Relaxed structures from a DFT study of these cases:
- a (001) superlattice of perovskite SrTiO3 and LaAlO3; 3 and 1 cation planes in turn, stress-free
- perovskite LaAlO3; stress-free

They can include metastable forms, forms that only their symmetry keeps from distorting, and reference structures, such as a clean host or a free molecule. Many lattices were held, and may come from another functional. Learned potentials proposed many of the starting structures, and made any amorphous part.

A crystal, started in the perovskite structure (AlLaSr3Ti3O12), relaxed in PBEsol with the lattice free:
{"group": "P4bm", "cell": {"a": 5.444, "c": 15.565}, "sites": [["Al", "2a", 0, 0, 0.124], ["La", "2b", 0, 0.5, 0.2387], ["O", "2a", 0, 0, 0.0025], ["O", "2a", 0, 0, 0.2469], ["O", "2a", 0, 0, 0.4948], ["O", "2a", 0, 0, 0.7489], ["O", "4c", 0.2027, 0.7027, 0.3676], ["O", "4c", 0.2241, 0.7241, 0.8755], ["O", "4c", 0.2248, 0.2752, 0.6224], ["O", "4c", 0.2392, 0.2608, 0.1287], ["Sr", "2b", 0, 0.5, 0.0063], ["Sr", "2b", 0, 0.5, 0.5017], ["Sr", "2b", 0, 0.5, 0.7535], ["Ti", "2a", 0, 0, 0.3731], ["Ti", "2a", 0, 0, 0.6285], ["Ti", "2a", 0, 0, 0.8822]]}

A crystal, started in the perovskite structure (AlLaSr3Ti3O12), relaxed in r2SCAN+rVV10 with the lattice free:
{"group": "P4bm", "cell": {"a": 5.457, "c": 15.566}, "sites": [["Al", "2a", 0, 0, 0.1236], ["La", "2b", 0, 0.5, 0.2384], ["O", "2a", 0, 0, 0.0027], ["O", "2a", 0, 0, 0.2464], ["O", "2a", 0, 0, 0.4949], ["O", "2a", 0, 0, 0.749], ["O", "4c", 0.2065, 0.7065, 0.3678], ["O", "4c", 0.2301, 0.2699, 0.6226], ["O", "4c", 0.2311, 0.7311, 0.8756], ["O", "4c", 0.2419, 0.2581, 0.1282], ["Sr", "2b", 0, 0.5, 0.0061], ["Sr", "2b", 0, 0.5, 0.502], ["Sr", "2b", 0, 0.5, 0.7539], ["Ti", "2a", 0, 0, 0.3733], ["Ti", "2a", 0, 0, 0.6287], ["Ti", "2a", 0, 0, 0.8824]]}

A crystal, started in the perovskite structure (AlLaSr3Ti3O12), relaxed in LDA with the lattice free:
{"group": "P4bm", "cell": {"a": 5.395, "c": 15.433}, "sites": [["Al", "2a", 0, 0, 0.1236], ["La", "2b", 0, 0.5, 0.2386], ["O", "2a", 0, 0, 0.0025], ["O", "2a", 0, 0, 0.247], ["O", "2a", 0, 0, 0.4954], ["O", "2a", 0, 0, 0.7492], ["O", "4c", 0.2021, 0.7021, 0.368], ["O", "4c", 0.2211, 0.7211, 0.8754], ["O", "4c", 0.2224, 0.2776, 0.6225], ["O", "4c", 0.2401, 0.2599, 0.1286], ["Sr", "2b", 0, 0.5, 0.0061], ["Sr", "2b", 0, 0.5, 0.5017], ["Sr", "2b", 0, 0.5, 0.7533], ["Ti", "2a", 0, 0, 0.3733], ["Ti", "2a", 0, 0, 0.6283], ["Ti", "2a", 0, 0, 0.8818]]}
